Relaxed crystal structures

Cu6SeS2 (P41212), relaxed in r2SCAN:
{"group": "P4_12_12", "cell": {"a": 4.112, "c": 32.301}, "sites": [["Se", "4a", 0.0867, 0.0867, 0], ["S", "8b", 0.0743, 0.0754, 0.3346], ["Cu", "8b", 0.4252, -0.0811, 0.0594], ["Cu", "8b", 0.4179, -0.0835, 0.3895], ["Cu", "8b", 0.4029, -0.0952, 0.7198]]}

Cu2S (Cmcm), relaxed in r2SCAN:
{"group": "Cmcm", "cell": {"a": 3.91, "b": 6.946, "c": 7.161}, "sites": [["Cu", "4a", 0, 0, 0], ["Cu", "4c", 0, 0.498, 0.25], ["S", "4c", 0, 0.8247, 0.25]]}

Cu7S4 (P-43m), relaxed in r2SCAN:
{"group": "P-43m", "cell": {"a": 5.456}, "sites": [["Cu", "1b", 0.5, 0.5, 0.5], ["Cu", "3c", 0, 0.5, 0.5], ["Cu", "3d", 0.5, 0, 0], ["S", "4e", 0.2472, 0.2472, 0.2472]]}

Cu6SeS2 (Fd-3m), relaxed in r2SCAN:
{"group": "Fd-3m", "origin": 2, "cell": {"a": 10.323}, "sites": [["Se", "8b", 0.375, 0.375, 0.375], ["S", "16c", 0, 0, 0], ["Cu", "48f", 0.3855, 0.125, 0.125]]}

Cu17S8 (P-1), relaxed in r2SCAN:
{"group": "P-1", "cell": {"a": 7.111, "b": 6.995, "c": 7.752, "alpha": 90.46, "beta": 91.57, "gamma": 91.4}, "sites": [["Cu", "1a", 0, 0, 0], ["Cu", "2i", 0.2488, 0.7837, 0.1207], ["Cu", "2i", 0.2591, 0.7055, 0.6085], ["Cu", "2i", 0.248, 0.9961, 0.3949], ["Cu", "2i", 0.2384, 0.4893, 0.3344], ["Cu", "2i", 0.2591, 0.4986, 0.9066], ["Cu", "2i", 0.2475, 0.2855, 0.6203], ["Cu", "2i", 0.281, 0.1916, 0.1149], ["Cu", "2i", 0.2836, 0.9785, 0.8293], ["S", "2i", 0.0706, 0.7408, 0.3656], ["S", "2i", 0.0738, 0.7355, 0.8504], ["S", "2i", 0.424, 0.2524, 0.3781], ["S", "2i", 0.434, 0.2528, 0.8663]]}

Cu16Se3S5 (P2), relaxed in r2SCAN:
{"group": "P2", "cell": {"a": 5.817, "b": 5.869, "c": 10.72, "beta": 89.83}, "sites": [["Se", "1a", 0, 0.079, 0], ["S", "1c", 0.5, 0.5691, 0], ["S", "1b", 0, 0.9116, 0.5], ["S", "1d", 0.5, 0.4156, 0.5], ["Se", "2e", 0.0807, 0.4926, 0.2531], ["S", "2e", 0.5823, -0.0111, 0.2525], ["Cu", "2e", 0.2612, 0.1458, 0.1747], ["Cu", "2e", 0.7423, 0.6624, 0.1672], ["Cu", "2e", 0.1719, 0.2315, 0.4257], ["Cu", "2e", 0.6707, 0.7354, 0.4193], ["Cu", "2e", 0.1721, 0.7409, 0.0774], ["Cu", "2e", 0.6541, 0.2525, 0.0881], ["Cu", "2e", 0.2625, 0.8332, 0.3395], ["Cu", "2e", 0.7391, 0.3224, 0.3327]]}

Cu4ZnS3 (I-4m2), relaxed in r2SCAN:
{"group": "I-4m2", "cell": {"a": 3.842, "c": 16.999}, "sites": [["Zn", "2c", 0, 0.5, 0.25], ["S", "2a", 0, 0, 0], ["S", "4e", 0, 0, 0.3311], ["Cu", "4f", 0, 0.5, 0.0716], ["Cu", "4f", 0, 0.5, 0.9028]]}

Cu16Se3S5 (Pm), relaxed in r2SCAN:
{"group": "Pm", "cell": {"a": 7.925, "b": 7.152, "c": 7.132, "beta": 90.09}, "sites": [["Se", "1a", 0, 0, 0.825], ["S", "1a", 0.5146, 0, 0.8347], ["Se", "1a", 0.2666, 0, 0.3244], ["S", "1a", 0.7528, 0, 0.3402], ["S", "1b", 0.0092, 0.5, 0.1936], ["Se", "1b", 0.5097, 0.5, 0.2032], ["S", "1b", 0.2519, 0.5, 0.696], ["S", "1b", 0.7654, 0.5, 0.69], ["Cu", "1a", 0.0056, 0, 0.4866], ["Cu", "1a", 0.5141, 0, 0.522], ["Cu", "1a", 0.2631, 0, 0.9853], ["Cu", "1a", 0.7522, 0, 1.0248], ["Cu", "1b", 0.0094, 0.5, 0.5115], ["Cu", "1b", 0.5076, 0.5, 0.551], ["Cu", "1b", 0.2536, 0.5, 0.0142], ["Cu", "1b", 0.7643, 0.5, 0.0107], ["Cu", "2c", 0.0078, 0.25, 0.0238], ["Cu", "2c", 0.5096, 0.2512, 0.0035], ["Cu", "2c", 0.2584, 0.2516, 0.5226], ["Cu", "2c", 0.759, 0.2518, 0.5131]]}

Cu16Se3S5 (P1), relaxed in r2SCAN:
{"group": "P1", "cell": {"a": 8.11, "b": 7.13, "c": 6.91, "alpha": 89.92, "beta": 89.26, "gamma": 90.11}, "sites": [["Se", "1a", 0.1795, 0.239, 0.134], ["S", "1a", 0.6839, 0.2321, 0.1359], ["Se", "1a", -0.0245, 0.7323, 0.3115], ["S", "1a", 0.4726, 0.7398, 0.3114], ["S", "1a", 0.2155, 0.7412, 0.8193], ["S", "1a", 0.7105, 0.7457, 0.8039], ["Se", "1a", 0.4707, 0.2779, 0.6384], ["S", "1a", 0.9594, 0.24, 0.6272], ["Cu", "1a", 0.3265, -0.0131, 0.2479], ["Cu", "1a", 0.8356, -0.0101, 0.2038], ["Cu", "1a", 0.3431, 0.4902, 0.2159], ["Cu", "1a", 0.8117, 0.4938, 0.1996], ["Cu", "1a", 0.0932, 0.9919, 0.7161], ["Cu", "1a", 0.568, 0.985, 0.7077], ["Cu", "1a", 0.084, 0.4911, 0.7284], ["Cu", "1a", 0.6422, 0.4541, 0.878], ["Cu", "1a", 0.2143, 0.2577, 0.4801], ["Cu", "1a", 0.7233, 0.2325, 0.463], ["Cu", "1a", -0.0471, 0.7512, -0.0431], ["Cu", "1a", 0.4623, 0.7609, -0.0205], ["Cu", "1a", 0.2367, 0.7261, 0.4926], ["Cu", "1a", 0.7127, 0.7509, 0.4727], ["Cu", "1a", 0.439, 0.1976, 0.9758], ["Cu", "1a", 0.9184, 0.2433, 0.9481]]}

Cu16Se3S5 (P1), relaxed in r2SCAN:
{"group": "P1", "cell": {"a": 7.771, "b": 7.887, "c": 7.895, "alpha": 119.91, "beta": 102.59, "gamma": 102.59}, "sites": [["Cu", "1a", 0, 0, 0], ["Cu", "1a", -0.0009, 0.4691, 0.9163], ["Cu", "1a", 0.0079, 0.914, 0.4511], ["Cu", "1a", 0.0478, 0.5081, 0.608], ["Cu", "1a", 0.1874, 0.6483, 0.388], ["Cu", "1a", 0.2145, 0.3221, 0.371], ["Cu", "1a", 0.2277, 0.3275, 0.0538], ["Cu", "1a", 0.2323, 0.8004, 0.9871], ["Cu", "1a", 0.2602, 0.34, 0.7302], ["Cu", "1a", 0.278, 0.9901, 0.7741], ["Cu", "1a", 0.3094, -0.0001, 0.3841], ["Cu", "1a", 0.4142, 0.693, 0.7156], ["Cu", "1a", 0.4525, 0.7093, 0.2041], ["Cu", "1a", 0.4586, 0.1834, 0.1964], ["Cu", "1a", 0.5513, 0.5788, 0.4225], ["Cu", "1a", 0.8344, 0.1646, 0.2647], ["Se", "1a", 0.5154, 0.3757, 0.5842], ["Se", "1a", 0.516, 0.3713, 0.0216], ["Se", "1a", 0.9297, 0.7627, 0.6284], ["S", "1a", -0.0006, 0.7941, 0.1225], ["S", "1a", 0.4881, 0.89, 0.5651], ["S", "1a", 0.5463, 0.8934, 0.0702], ["S", "1a", 0.9324, 0.2077, 0.5832], ["S", "1a", 0.9627, 0.3185, 0.1172]]}
